Relaxed point defects in LiCuCO3 (Ibca)

Each is one defect in a periodic cell, named by the atoms that it adds and removes. Nearby atoms may have rearranged, and its site needn't be the most stable one. Unless it was free, the lattice is the bulk crystal's, which may come from another functional.

C in place of one O atom (C21Cu20Li20O59, charge +1, atomic moments summing to 0.9 μB), loosely relaxed in r2SCAN:
120
Lattice="-8.16 -2.8133 8.3127 -8.16 -2.8133 -8.3127 2.72 -8.4398 8.3127" pbc="T T T"
O -10.474 -3.935 -5.295
Li -6.824 -2.936 -3.942
Li -6.763 -5.727 -3.768
O -8.28 -4.272 -3.568
C -8.241 -4.239 -2.26
C -5.406 -7.158 -2.195
O -7.268 -3.563 -1.754
O -4.68 -2.183 -1.792
O -6.36 -6.422 -1.719
O -11.726 -6.313 -1.682
O -9.131 -4.876 -1.616
Cu -9.491 -7.64 -0.098
Cu -4.175 -4.942 0.003
Cu -6.799 -3.592 0.037
Cu -4.401 -2.277 0.031
Cu -12.24 -6.379 0.096
Cu -6.875 -6.357 0.055
Cu -0.578 -0.241 0.071
Cu -9.545 -4.825 0.164
Cu -7.131 -9.105 0.288
Cu -4.297 -8.13 0.334
O -2.265 -1.01 0.752
C -5.127 -10.016 0.875
O -11.829 -9.099 1.692
O -9.184 -7.654 1.714
O -14.572 -7.641 1.78
O -1.842 -6.353 1.75
O -4.602 -5.032 1.784
O -6.393 -3.62 1.836
O -3.815 -2.201 1.814
O -12.723 -6.32 1.895
O -7.321 -6.35 1.851
O -10.026 -4.872 1.94
O -0.797 -3.568 1.862
C -2.768 -1.426 1.853
O -6.838 -9.188 2.148
O -3.611 -7.767 2.059
C -5.682 -9.81 2.171
C -10.909 -9.714 2.324
C -13.654 -7.029 2.427
C -8.281 -7.034 2.37
C -5.476 -4.318 2.393
C -10.97 -4.159 2.449
C -2.673 -6.982 2.477
O -5.206 -10.146 3.305
O -10.892 -9.662 3.624
Li -9.345 -11.106 3.657
O -13.675 -7.098 3.736
O -8.307 -7.096 3.671
O -5.414 -4.287 3.699
O 0.137 -4.23 3.743
Li -4.012 -2.769 3.731
O -2.594 -6.856 3.778
O -10.999 -4.098 3.751
Li -1.28 -2.738 3.765
Li -4.038 -8.445 3.89
Li -6.724 -11.249 4.127
Li -6.91 -8.438 4.062
Li -6.857 -5.71 4.054
Li -9.627 -5.588 4.055
Li -12.328 -5.58 4.23
Li -12.245 -8.403 4.358
Li -4.088 -5.627 4.401
Li -1.292 -5.47 4.428
Li -6.67 -2.886 4.362
Li -9.542 -8.449 4.452
Li -1.353 -8.322 4.466
O -5.479 -7.185 4.582
O -8.173 -4.349 4.609
O -2.688 -3.922 4.634
O -8.063 -9.915 4.673
O -2.831 -9.798 4.679
O -10.927 -6.929 4.729
O -13.46 -9.975 4.814
O 0.156 -6.979 4.763
C -10.593 -12.649 5.752
C -5.445 -7.106 5.891
C -8.118 -4.298 5.916
C -2.663 -4.059 5.932
C -8.116 -9.886 5.983
C -2.834 -9.852 5.983
C -10.933 -7.011 6.032
C 0.043 -7.03 6.055
O -6.052 -2.213 6.179
O -4.516 -6.365 6.393
O -1.73 -4.829 6.4
O -9.82 -11.966 6.502
O -9.069 -9.191 6.494
O -11.844 -7.773 6.539
O -6.336 -7.739 6.546
O -0.946 -7.71 6.521
O -7.149 -4.941 6.481
O -8.988 -3.598 6.519
O -7.212 -10.517 6.621
O -3.699 -9.149 6.607
O -10.038 -6.377 6.676
O -12.741 -10.655 6.8
O 0.904 -6.389 6.755
Cu -11.959 -13.399 8.021
Cu -4.067 -6.371 8.2
Cu -9.529 -12.076 8.305
Cu -9.546 -9.22 8.285
Cu -1.46 -7.64 8.292
Cu -6.697 -4.828 8.267
Cu -6.738 -10.446 8.403
Cu -4.054 -9.212 8.41
Cu -6.703 -7.684 8.355
Cu -9.482 -6.513 8.413
O -9.147 -11.97 10.104
O -1.826 -7.628 10.095
O -6.267 -10.533 10.189
O -4.416 -9.188 10.22
O -7.102 -7.719 10.166
C -8.022 -7.053 10.75
C -5.328 -9.897 10.782
O -5.304 -9.936 12.088
Li -3.942 -8.457 12.364
Li -6.729 -11.286 12.535
Li -6.681 -8.475 12.453
O -2.339 -9.699 12.771
